Relaxed structures from a DFT study of B on In's site at the inversion domain boundary of the type IDB* on (10-10) in InN (P63mc)

They can include metastable forms and reference structures, such as a clean host or a free molecule. Learned potentials proposed many of the starting structures, and made any amorphous part.

A guest at one site (BIn143N144), relaxed in r2SCAN:
288
Lattice="10.6427 0 0 0 11.4441 0 0 0 36.9844" pbc="T T T"
In 7.094 0.013 1.007
N 0.044 3.551 1.022
N 3.502 3.551 1.022
N 7.094 3.575 0.99
In 0.032 5.742 1.01
In 3.514 5.742 1.01
In 7.094 5.742 0.986
N 3.549 9.301 1.001
N 7.094 9.284 0.989
N 10.64 9.301 1.001
In 0.049 0.017 1.122
In 3.497 0.017 1.122
N 5.322 0.73 2.004
N 8.867 0.73 2.004
In 5.315 2.894 2.003
In 8.873 2.894 2.003
N 5.312 6.415 2.004
N 8.876 6.415 2.004
N 1.773 6.536 2.025
In 5.32 8.587 2.004
In 8.869 8.587 2.004
In 1.773 2.773 2.089
In 1.773 8.723 2.073
N 1.773 0.558 2.45
B 1.773 0.004 4.022
In 5.227 0.026 4.028
In 8.961 0.026 4.029
N 1.773 3.641 4.04
In 1.773 5.777 4.043
N 5.319 9.31 4.04
N 8.869 9.31 4.04
N 1.773 9.768 4.037
N 5.279 3.549 4.066
N 8.909 3.549 4.066
In 5.29 5.744 4.06
In 8.898 5.744 4.06
N 0.381 0.559 4.819
N 3.165 0.559 4.819
N 7.094 0.696 5.003
In 0.075 2.767 4.999
In 3.471 2.767 4.999
In 7.094 2.871 5.033
N 7.094 6.426 5.04
N 0.02 6.544 5.034
N 3.525 6.544 5.034
In 7.094 8.602 5.041
In 0.061 8.733 5.008
In 3.485 8.733 5.009
In 0.082 0.023 6.981
In 3.464 0.023 6.981
N 0.011 3.569 7.026
N 3.534 3.569 7.026
In 7.094 0.02 7.064
N 7.094 3.581 7.078
In 7.094 5.745 7.099
In 0.006 5.75 7.059
In 3.54 5.75 7.059
N 0.015 9.312 7.089
N 3.531 9.312 7.089
N 7.094 9.299 7.09
N 5.268 0.695 7.981
N 8.92 0.695 7.981
In 5.304 2.905 8.041
In 8.884 2.905 8.041
N 1.773 0.725 8.07
In 1.773 2.925 8.076
N 1.773 6.395 8.085
N 5.308 6.414 8.072
N 8.88 6.414 8.072
In 1.773 8.606 8.089
In 5.308 8.627 8.068
In 8.88 8.627 8.068
In 1.773 0.67 10.224
In 5.301 0.652 10.172
In 8.887 0.652 10.172
N 1.773 2.88 10.235
N 5.315 2.859 10.204
N 8.873 2.859 10.204
In 1.773 6.373 10.246
In 5.318 6.39 10.234
In 8.87 6.39 10.234
N 1.773 8.579 10.247
N 5.317 8.596 10.231
N 8.871 8.596 10.231
N 7.094 -0.001 11.179
In 3.554 3.54 11.223
In 7.094 3.533 11.198
In 10.634 3.54 11.223
N 3.552 5.706 11.245
N 7.094 5.702 11.229
N 10.636 5.706 11.245
In 0 9.266 11.23
In 3.546 9.266 11.23
In 7.094 9.274 11.215
N 3.548 11.434 11.223
N 10.64 11.434 11.223
In 3.55 0.689 13.279
In 7.094 0.689 13.251
In 10.638 0.689 13.28
N 3.549 2.857 13.282
N 7.094 2.858 13.264
N 10.64 2.857 13.282
In 3.548 6.412 13.295
In 7.094 6.41 13.282
In 10.64 6.412 13.295
N 3.547 8.581 13.288
N 7.094 8.583 13.274
N 10.641 8.581 13.288
In 1.773 3.544 14.306
In 5.325 3.544 14.303
In 8.863 3.544 14.303
N 1.773 5.718 14.315
N 5.324 5.718 14.313
N 8.864 5.718 14.313
In 1.773 9.269 14.312
In 5.324 9.268 14.308
In 8.864 9.268 14.308
N 1.773 11.443 14.303
N 5.328 11.442 14.296
N 8.86 11.442 14.296
In 1.773 0.687 16.358
In 5.323 0.687 16.353
In 8.864 0.687 16.353
N 1.773 2.86 16.361
N 5.322 2.859 16.358
N 8.866 2.859 16.358
In 1.773 6.409 16.367
In 5.322 6.409 16.365
In 8.866 6.409 16.365
N 1.773 8.582 16.365
N 5.321 8.582 16.362
N 8.867 8.582 16.362
N 3.549 0 17.387
N 7.094 -0.001 17.39
N 10.639 0 17.387
In 3.548 3.547 17.388
In 7.094 3.547 17.391
In 10.64 3.547 17.388
N 3.548 5.72 17.394
N 7.094 5.72 17.396
N 10.64 5.72 17.394
In 3.548 9.271 17.392
In 7.094 9.271 17.393
In 10.64 9.271 17.392
In 3.547 0.688 19.442
In 7.094 0.688 19.443
In 10.641 0.688 19.442
N 3.547 2.861 19.442
N 7.094 2.861 19.443
N 10.641 2.861 19.442
In 3.547 6.41 19.446
In 7.094 6.41 19.447
In 10.641 6.41 19.446
N 3.547 8.583 19.445
N 7.094 8.583 19.445
N 10.641 8.583 19.445
N 1.773 0.002 20.474
N 5.32 0.001 20.475
N 8.868 0.001 20.475
In 1.773 3.549 20.472
In 5.32 3.55 20.473
In 8.868 3.55 20.473
N 1.773 5.722 20.476
N 5.32 5.722 20.477
N 8.868 5.722 20.477
In 1.773 9.273 20.473
In 5.32 9.273 20.474
In 8.868 9.273 20.474
In 1.773 0.688 22.53
In 5.32 0.688 22.53
In 8.868 0.688 22.53
N 1.773 2.862 22.526
N 5.32 2.862 22.526
N 8.868 2.862 22.526
In 1.773 6.41 22.53
In 5.32 6.41 22.531
In 8.868 6.41 22.531
N 1.773 8.584 22.527
N 5.32 8.584 22.528
N 8.868 8.584 22.528
In 3.546 3.555 23.55
In 7.094 3.555 23.55
In 10.641 3.555 23.55
N 3.546 0.003 23.56
N 7.094 0.003 23.561
N 10.641 0.003 23.56
N 3.546 5.725 23.559
N 7.094 5.725 23.559
N 10.641 5.725 23.559
In 3.547 9.277 23.551
In 7.094 9.277 23.551
In 10.641 9.277 23.551
In 3.547 0.687 25.622
In 7.094 0.687 25.622
In 10.64 0.687 25.622
N 3.547 2.855 25.604
N 7.094 2.854 25.603
N 10.641 2.855 25.604
In 3.547 6.41 25.62
In 7.094 6.41 25.62
In 10.641 6.41 25.62
N 3.547 8.578 25.605
N 7.094 8.578 25.606
N 10.64 8.578 25.606
N 1.773 0.017 26.622
N 5.321 0.018 26.626
N 8.867 0.018 26.626
In 1.773 3.528 26.609
In 5.321 3.528 26.612
In 8.867 3.528 26.612
N 1.773 5.736 26.616
N 5.321 5.736 26.618
N 8.867 5.736 26.618
In 1.773 9.252 26.611
In 5.321 9.253 26.614
In 8.867 9.253 26.614
In 1.773 0.032 28.787
In 5.323 0.032 28.794
In 8.865 0.032 28.794
N 1.773 3.545 28.774
N 5.323 3.545 28.777
N 8.865 3.545 28.777
In 1.773 5.754 28.779
In 5.322 5.754 28.782
In 8.866 5.754 28.782
N 1.773 9.268 28.775
N 5.322 9.268 28.779
N 8.866 9.268 28.779
N -0.001 0.705 29.798
N 3.546 0.705 29.798
N 7.094 0.703 29.814
In 3.547 2.872 29.772
In 7.094 2.872 29.781
In 10.641 2.872 29.772
N 3.547 6.428 29.785
N 7.094 6.429 29.792
N 10.641 6.428 29.785
In 3.546 8.596 29.773
In 7.094 8.597 29.781
In 10.642 8.596 29.773
N -0.001 3.557 31.832
N 3.546 3.557 31.832
N 7.094 3.555 31.843
In 3.547 5.727 31.837
In 7.094 5.727 31.845
In 10.641 5.727 31.837
N 0 9.281 31.832
N 3.546 9.281 31.832
N 7.094 9.283 31.841
In 0 0.006 31.854
In 3.545 0.006 31.854
In 7.094 0.008 31.876
N 1.773 0.697 32.887
N 5.31 0.697 32.897
N 8.879 0.697 32.897
In 1.773 2.87 32.86
In 5.315 2.87 32.867
In 8.873 2.87 32.867
N 1.773 6.422 32.856
N 5.318 6.422 32.862
N 8.87 6.422 32.862
In 1.773 8.595 32.859
In 5.317 8.597 32.864
In 8.871 8.597 32.864
In 1.773 0.009 34.944
N 1.773 3.561 34.908
N 5.309 3.557 34.921
N 8.879 3.557 34.921
In 1.773 5.732 34.906
In 5.314 5.731 34.914
In 8.874 5.731 34.914
N 1.773 9.283 34.91
N 5.31 9.288 34.915
N 8.878 9.288 34.915
In 5.295 0.015 34.96
In 8.893 0.015 34.96
N 7.094 0.7 35.942
In 7.094 2.87 35.93
N 0.004 6.421 35.94
N 3.542 6.421 35.94
N 7.094 6.428 35.922
In 0.006 8.596 35.947
In 3.539 8.596 35.947
In 7.094 8.6 35.923
N 0.03 0.696 36.029
N 3.515 0.696 36.029
In 0.012 2.871 35.954
In 3.534 2.871 35.954

A guest at one site (BIn143N144), relaxed in r2SCAN:
288
Lattice="10.6427 0 0 0 11.4441 0 0 0 36.9844" pbc="T T T"
N 0.026 3.512 1.021
N 3.471 3.51 1.036
N 7.069 3.554 0.979
In 0 5.702 1.001
In 3.491 5.707 1.01
In 7.062 5.72 0.98
N 3.505 9.274 0.999
N 7.055 9.269 0.97
N 10.587 9.264 0.962
In 7.035 11.441 0.982
In 10.591 11.421 1.026
In 3.459 11.424 1.157
N 5.286 0.718 2.013
N 8.814 0.705 1.971
In 5.298 2.886 2.023
In 8.845 2.871 1.996
N 5.284 6.413 1.987
N 8.849 6.388 1.992
N 1.741 6.488 2.02
In 5.288 8.581 2
In 8.823 8.556 1.984
In 1.717 8.661 2.019
In 1.745 2.745 2.117
N 1.634 0.492 2.417
B 1.313 11.27 3.771
N 5.306 9.323 4.023
N 8.831 9.282 4.016
N 1.622 9.763 3.951
In 8.907 11.44 3.995
In 5.343 0.06 4.077
N 8.939 3.538 4.052
N 1.836 3.606 4.068
N 5.344 3.622 4.052
In 8.887 5.727 4.052
In 1.785 5.755 4.052
In 5.286 5.792 4.06
N 0.323 0.501 4.732
N 7.195 0.729 5.043
In 0.102 2.755 4.978
In 7.123 2.897 5.047
N 7.1 6.431 5.048
N 0.014 6.507 5.028
N 3.507 6.613 5.027
In 7.066 8.599 5.049
In 10.638 8.677 5.012
In 3.453 8.834 4.998
N 3.616 0.709 5.072
In 3.591 2.814 5.068
In 0.137 0.008 6.966
N 0.045 3.549 7.007
In 7.151 0.041 7.097
In 3.6 0.071 7.078
N 3.587 3.644 7.088
N 7.128 3.591 7.096
In 0.021 5.739 7.062
In 3.559 5.809 7.067
In 7.11 5.753 7.109
N 0.025 9.306 7.071
N 3.54 9.34 7.091
N 7.112 9.318 7.088
N 8.994 0.695 7.992
In 8.922 2.902 8.046
N 1.813 0.736 8.064
N 5.388 0.712 8.107
In 1.816 2.941 8.073
In 5.345 2.921 8.088
N 1.775 6.418 8.086
N 5.335 6.45 8.08
N 8.902 6.421 8.076
In 1.788 8.626 8.089
In 8.893 8.635 8.072
In 5.326 8.654 8.073
In 1.801 0.688 10.225
In 8.926 0.665 10.186
N 1.799 2.896 10.237
N 8.899 2.873 10.211
In 1.792 6.394 10.248
In 5.34 6.411 10.242
In 8.895 6.404 10.239
N 1.796 8.602 10.247
N 5.341 8.619 10.239
N 8.896 8.611 10.234
In 5.36 0.686 10.255
N 5.344 2.894 10.252
N 0.034 0.004 11.237
N 3.572 0.011 11.241
N 7.154 0.009 11.226
In 0.019 3.553 11.229
In 3.571 3.565 11.238
In 7.13 3.558 11.22
N 7.119 5.727 11.239
In 0.024 9.283 11.236
In 3.568 9.288 11.236
In 7.121 9.287 11.227
N 0.017 5.72 11.251
N 3.57 5.732 11.25
In 0.022 0.703 13.291
In 3.568 0.706 13.296
In 7.13 0.705 13.284
N 0.019 2.872 13.289
N 3.566 2.874 13.295
N 7.121 2.874 13.283
In 0.018 6.425 13.301
In 3.567 6.429 13.302
In 7.115 6.425 13.293
N 0.019 8.594 13.293
N 3.567 8.598 13.294
N 7.116 8.596 13.286
N 1.794 0.01 14.318
N 5.351 0.013 14.308
N 8.894 0.008 14.319
In 1.792 3.559 14.317
In 5.345 3.558 14.311
In 8.889 3.559 14.317
N 1.792 5.732 14.322
N 5.343 5.732 14.318
N 8.886 5.732 14.321
In 1.792 9.282 14.319
In 5.343 9.283 14.314
In 8.887 9.28 14.317
In 1.789 0.697 16.37
In 5.339 0.697 16.364
In 8.885 0.697 16.37
N 1.787 2.869 16.371
N 5.337 2.869 16.366
N 8.883 2.869 16.37
In 1.788 6.419 16.373
In 5.337 6.419 16.37
In 8.883 6.419 16.372
N 1.788 8.591 16.372
N 5.336 8.592 16.368
N 8.883 8.591 16.37
N 0.015 0.007 17.4
N 3.565 0.008 17.395
N 7.11 0.007 17.398
In 0.014 3.556 17.399
In 3.563 3.556 17.395
In 7.109 3.556 17.397
N 0.014 5.729 17.401
N 3.563 5.729 17.399
N 7.109 5.728 17.4
In 0.013 9.278 17.399
In 3.563 9.279 17.397
In 7.109 9.279 17.398
In 3.557 0.693 19.448
In 7.104 0.693 19.45
N 3.556 2.865 19.448
N 7.103 2.865 19.449
N 3.556 8.588 19.449
N 7.103 8.588 19.45
In 0.009 0.693 19.451
N 0.008 2.865 19.451
In 0.008 6.415 19.452
In 3.556 6.415 19.45
In 7.103 6.415 19.451
N 0.008 8.587 19.451
N 1.783 0.004 20.48
N 5.33 0.004 20.48
N 8.877 0.004 20.48
In 1.782 3.553 20.477
In 5.329 3.553 20.476
In 8.876 3.553 20.477
N 1.782 5.726 20.48
N 5.33 5.725 20.48
N 8.877 5.725 20.48
In 1.782 9.276 20.477
In 5.329 9.276 20.477
In 8.876 9.276 20.477
In 1.776 0.688 22.534
In 5.323 0.688 22.533
In 8.871 0.688 22.534
N 1.775 2.861 22.529
N 5.323 2.861 22.529
N 8.87 2.861 22.53
In 1.776 6.41 22.533
In 5.323 6.41 22.533
In 8.871 6.41 22.533
N 1.775 8.584 22.53
N 5.323 8.584 22.529
N 8.87 8.583 22.53
N 0.001 0.001 23.562
N 3.55 0.001 23.561
N 7.097 0.001 23.562
In 0 3.554 23.551
In 3.549 3.554 23.55
In 7.096 3.554 23.551
N 0.001 5.723 23.56
N 3.549 5.723 23.56
N 7.097 5.723 23.56
In 0 9.276 23.551
In 3.549 9.276 23.55
In 7.096 9.276 23.551
In 3.543 0.683 25.622
In 7.09 0.683 25.622
In 10.636 0.683 25.623
N 3.542 2.849 25.603
N 7.089 2.849 25.603
N 10.635 2.849 25.604
In 3.543 6.405 25.619
In 7.09 6.405 25.62
In 10.636 6.405 25.62
N 3.542 8.572 25.603
N 7.089 8.572 25.604
N 10.635 8.572 25.604
N 1.768 0.01 26.619
N 5.316 0.011 26.623
N 8.862 0.011 26.626
In 1.767 3.521 26.607
In 5.316 3.521 26.609
In 8.862 3.521 26.611
N 1.768 5.73 26.615
N 5.316 5.729 26.617
N 8.863 5.729 26.618
In 1.767 9.245 26.607
In 5.315 9.246 26.609
In 8.862 9.247 26.611
In 1.757 0.021 28.782
In 5.306 0.021 28.787
In 8.849 0.021 28.791
N 1.757 3.534 28.772
N 5.306 3.534 28.774
N 8.849 3.534 28.777
In 1.758 5.743 28.777
In 5.307 5.743 28.779
In 8.851 5.743 28.781
N 1.756 9.257 28.771
N 5.304 9.258 28.773
N 8.849 9.258 28.776
N 3.53 0.693 29.793
N 7.075 0.692 29.807
N 10.627 0.693 29.794
In 3.531 2.86 29.768
In 7.077 2.859 29.776
In 10.626 2.86 29.768
N 3.531 6.416 29.783
N 7.078 6.416 29.789
N 10.627 6.416 29.783
In 3.53 8.582 29.765
In 7.075 8.584 29.772
In 10.626 8.582 29.765
N 3.524 3.54 31.828
N 7.068 3.538 31.841
N 10.622 3.54 31.83
In 3.525 5.709 31.832
In 7.069 5.71 31.84
In 10.621 5.709 31.833
N 3.522 9.264 31.824
N 7.065 9.267 31.832
N 10.619 9.264 31.825
In 3.521 11.432 31.844
In 10.622 11.432 31.845
In 7.062 11.436 31.865
In 1.75 8.575 32.848
In 8.844 8.576 32.845
N 1.751 0.677 32.88
N 5.28 0.678 32.894
N 8.85 0.681 32.873
In 1.752 2.85 32.856
In 5.29 2.851 32.865
In 8.849 2.853 32.857
N 1.751 6.402 32.853
N 5.294 6.403 32.86
N 8.848 6.402 32.854
In 5.29 8.578 32.856
N 1.753 3.535 34.906
N 5.275 3.533 34.922
N 8.851 3.534 34.913
In 1.75 5.705 34.9
In 5.284 5.707 34.91
In 8.843 5.707 34.903
N 1.743 9.256 34.901
N 5.274 9.267 34.908
N 8.84 9.264 34.895
In 1.749 11.425 34.933
In 8.846 11.435 34.924
In 5.251 11.438 34.956
N 7.057 0.68 35.919
In 7.065 2.849 35.923
In 10.629 2.855 35.943
N 3.513 6.394 35.942
N 7.066 6.405 35.913
N 10.619 6.385 35.931
In 3.509 8.57 35.941
In 7.059 8.576 35.91
In 10.609 8.557 35.912
N 10.629 0.68 35.972
In 3.506 2.839 35.964
N 3.474 0.664 36.051

A guest at one site (BIn143N144), relaxed in r2SCAN:
288
Lattice="10.6427 0 0 0 11.4441 0 0 0 36.9844" pbc="T T T"
In 0.03 0.079 0.962
In 3.517 0.079 0.962
N 7.095 3.507 1.026
In 0.106 5.592 1.03
In 3.441 5.592 1.03
In 7.095 5.686 0.997
N 7.095 9.245 0.985
N 0.021 9.345 0.976
N 3.527 9.345 0.976
In 7.095 11.427 0.981
N 0.427 3.342 1.087
N 3.12 3.342 1.087
B 1.774 2.673 1.486
N 1.774 1.165 1.823
N 5.312 0.697 1.972
N 8.878 0.697 1.972
In 5.205 2.847 2.016
In 8.984 2.847 2.016
N 5.266 6.36 1.954
N 8.924 6.36 1.954
N 1.774 6.462 2.04
In 1.774 8.609 2.006
In 5.29 8.564 1.975
In 8.9 8.564 1.975
In 1.774 0.246 3.936
In 5.32 0.022 4.031
In 8.87 0.022 4.031
N 1.774 3.578 4.042
N 5.308 3.598 4.021
N 8.882 3.598 4.021
In 5.301 5.768 4.044
In 8.889 5.768 4.044
N 5.321 9.294 4.01
N 8.869 9.294 4.01
N 1.774 9.472 3.982
In 1.774 5.691 4.07
N 7.095 0.728 5.034
N 3.555 0.753 5.022
N 10.635 0.753 5.022
In 0.036 2.933 5.036
In 3.511 2.933 5.036
In 7.095 2.9 5.02
N 7.095 6.446 5.035
In 7.095 8.612 5.039
In 0.031 8.67 5.025
In 3.516 8.67 5.025
N 0.008 6.502 5.052
N 3.539 6.502 5.052
In 0.009 0.065 7.085
In 3.538 0.065 7.085
In 7.095 0.053 7.1
N 3.56 3.621 7.109
N 7.095 3.602 7.073
N 10.63 3.621 7.109
In 0 5.785 7.102
In 3.547 5.785 7.102
In 7.095 5.769 7.102
N 0.005 9.344 7.085
N 3.543 9.344 7.085
N 7.095 9.332 7.082
N 1.774 0.744 8.086
N 5.317 0.725 8.086
N 8.873 0.725 8.086
In 5.324 2.934 8.091
In 8.866 2.934 8.091
In 1.774 2.954 8.09
N 1.774 6.457 8.099
N 5.326 6.454 8.093
N 8.864 6.454 8.093
In 1.774 8.662 8.093
In 5.317 8.659 8.084
In 8.872 8.659 8.084
In 1.774 0.707 10.249
N 5.32 8.634 10.249
N 8.87 8.634 10.249
In 5.32 0.698 10.25
In 8.87 0.698 10.25
N 1.774 2.911 10.256
N 5.325 2.904 10.256
N 8.865 2.904 10.256
In 1.774 6.424 10.258
In 5.322 6.427 10.254
In 8.868 6.427 10.254
N 1.774 8.632 10.256
In 3.55 3.58 11.245
In 10.64 3.58 11.245
In 0 9.304 11.247
In 3.547 9.304 11.247
In 7.095 9.302 11.244
N 0.002 0.026 11.256
N 3.546 0.026 11.256
N 7.095 0.023 11.255
In 7.095 3.579 11.25
N 3.549 5.747 11.259
N 7.095 5.747 11.259
N 10.64 5.747 11.259
In 0 0.721 13.309
In 3.547 0.721 13.309
In 7.095 0.72 13.308
N -0.001 2.89 13.305
N 3.548 2.89 13.305
N 7.095 2.888 13.308
In -0.001 6.442 13.311
In 3.548 6.442 13.311
In 7.095 6.442 13.312
N -0.001 8.611 13.304
N 3.548 8.611 13.304
N 7.095 8.611 13.303
N 1.774 0.024 14.33
N 5.321 0.023 14.329
N 8.869 0.023 14.329
In 1.774 3.573 14.328
In 5.321 3.573 14.331
In 8.869 3.573 14.331
N 1.774 5.746 14.331
N 5.321 5.745 14.332
N 8.869 5.745 14.332
In 1.774 9.295 14.328
In 5.322 9.295 14.328
In 8.868 9.295 14.328
In 1.774 0.708 16.381
In 5.321 0.707 16.381
In 8.869 0.707 16.381
N 1.774 2.879 16.381
N 5.321 2.879 16.383
N 8.869 2.879 16.383
In 1.774 6.429 16.382
In 5.321 6.429 16.383
In 8.869 6.429 16.383
N 1.774 8.601 16.38
N 5.321 8.601 16.381
N 8.869 8.601 16.381
N 0 0.015 17.408
N 3.547 0.015 17.408
N 7.095 0.015 17.408
In 0 3.565 17.408
In 3.547 3.565 17.408
In 7.095 3.564 17.408
N 0 5.737 17.41
N 3.547 5.737 17.41
N 7.095 5.736 17.41
In 0 9.287 17.407
In 3.547 9.287 17.407
In 7.095 9.287 17.407
In 0 0.697 19.459
In 3.547 0.697 19.459
In 7.095 0.697 19.458
N 0 2.869 19.459
N 3.547 2.869 19.459
N 7.095 2.869 19.459
In 0 6.419 19.46
In 3.547 6.419 19.46
In 7.095 6.419 19.46
N 0 8.591 19.458
N 3.547 8.591 19.458
N 7.095 8.591 19.458
N 1.774 0.006 20.486
N 5.321 0.005 20.485
N 8.869 0.005 20.485
In 1.774 3.556 20.486
In 5.321 3.556 20.485
In 8.869 3.556 20.485
N 1.774 5.728 20.489
N 5.321 5.728 20.487
N 8.869 5.728 20.487
In 1.774 9.278 20.484
In 5.321 9.278 20.483
In 8.869 9.278 20.483
In 1.774 0.687 22.538
In 5.321 0.687 22.537
In 8.869 0.687 22.537
N 1.774 2.86 22.538
N 5.321 2.859 22.536
N 8.869 2.859 22.536
In 1.774 6.409 22.541
In 5.321 6.409 22.54
In 8.869 6.409 22.54
N 1.774 8.581 22.535
N 5.321 8.581 22.534
N 8.869 8.581 22.534
In -0.001 3.55 23.558
In 3.548 3.55 23.558
In 7.095 3.55 23.555
N -0.001 5.719 23.567
N 3.548 5.719 23.567
N 7.095 5.719 23.565
In 0 9.272 23.554
In 3.548 9.272 23.554
In 7.095 9.272 23.553
N 0 11.441 23.563
N 3.548 11.441 23.563
N 7.095 11.441 23.562
In -0.001 0.677 25.622
In 3.548 0.677 25.622
In 7.095 0.676 25.62
N 3.549 2.843 25.611
N 7.095 2.842 25.607
N 10.641 2.843 25.611
In 3.548 6.397 25.626
In 7.095 6.397 25.624
In 10.642 6.397 25.626
N -0.001 8.563 25.606
N 3.548 8.563 25.606
N 7.095 8.563 25.604
N 1.774 -0.001 26.615
In 1.774 3.514 26.613
In 5.324 3.513 26.615
In 8.866 3.513 26.615
N 1.774 5.722 26.621
N 5.322 5.722 26.624
N 8.867 5.722 26.624
In 1.774 9.236 26.607
In 5.322 9.235 26.608
In 8.868 9.235 26.608
N 5.322 11.443 26.616
N 8.868 11.443 26.616
In 1.774 0.011 28.776
In 5.325 0.012 28.776
In 8.865 0.012 28.776
N 1.774 3.525 28.779
N 5.329 3.526 28.781
N 8.86 3.526 28.781
In 1.774 5.733 28.783
In 5.325 5.733 28.786
In 8.865 5.733 28.786
N 1.774 9.247 28.771
N 5.325 9.247 28.772
N 8.865 9.247 28.772
N 3.549 0.683 29.776
N 7.095 0.684 29.787
N 10.64 0.683 29.776
In 3.553 2.848 29.765
In 10.637 2.848 29.765
In 7.095 2.851 29.792
N 3.549 6.404 29.787
N 7.095 6.401 29.804
N 10.641 6.404 29.787
In 3.549 8.57 29.761
In 7.095 8.569 29.772
In 10.641 8.57 29.761
N 3.558 3.525 31.827
N 10.632 3.525 31.827
In 3.55 5.693 31.834
In 10.639 5.693 31.834
N 3.551 9.248 31.822
N 7.095 9.247 31.835
N 10.638 9.248 31.822
In 3.554 11.416 31.822
In 7.095 11.418 31.834
In 10.636 11.416 31.822
N 7.095 3.524 31.867
In 7.095 5.694 31.856
N 1.774 0.659 32.83
In 1.774 2.83 32.822
N 1.774 6.389 32.845
In 1.774 8.558 32.836
N 5.321 0.667 32.851
N 8.869 0.667 32.851
In 5.313 2.838 32.885
In 8.877 2.838 32.885
N 5.315 6.379 32.874
N 8.875 6.379 32.874
In 5.318 8.553 32.853
In 8.872 8.553 32.853
N 1.774 3.54 34.855
In 1.774 5.706 34.892
In 5.31 5.697 34.932
In 8.88 5.697 34.932
N 1.774 9.218 34.895
N 5.311 9.23 34.906
N 8.879 9.23 34.906
In 1.774 11.388 34.87
In 5.322 11.403 34.894
In 8.868 11.403 34.894
N 5.296 3.52 34.963
N 8.894 3.52 34.963
N 0.007 0.664 35.876
N 3.541 0.664 35.876
N 7.095 0.654 35.911
In 0.058 2.821 35.926
In 3.489 2.821 35.925
N 7.095 6.38 35.93
In 0.007 8.545 35.948
In 3.54 8.545 35.948
In 7.095 8.55 35.923
In 7.095 2.823 35.957
N 0.016 6.355 35.974
N 3.531 6.355 35.974
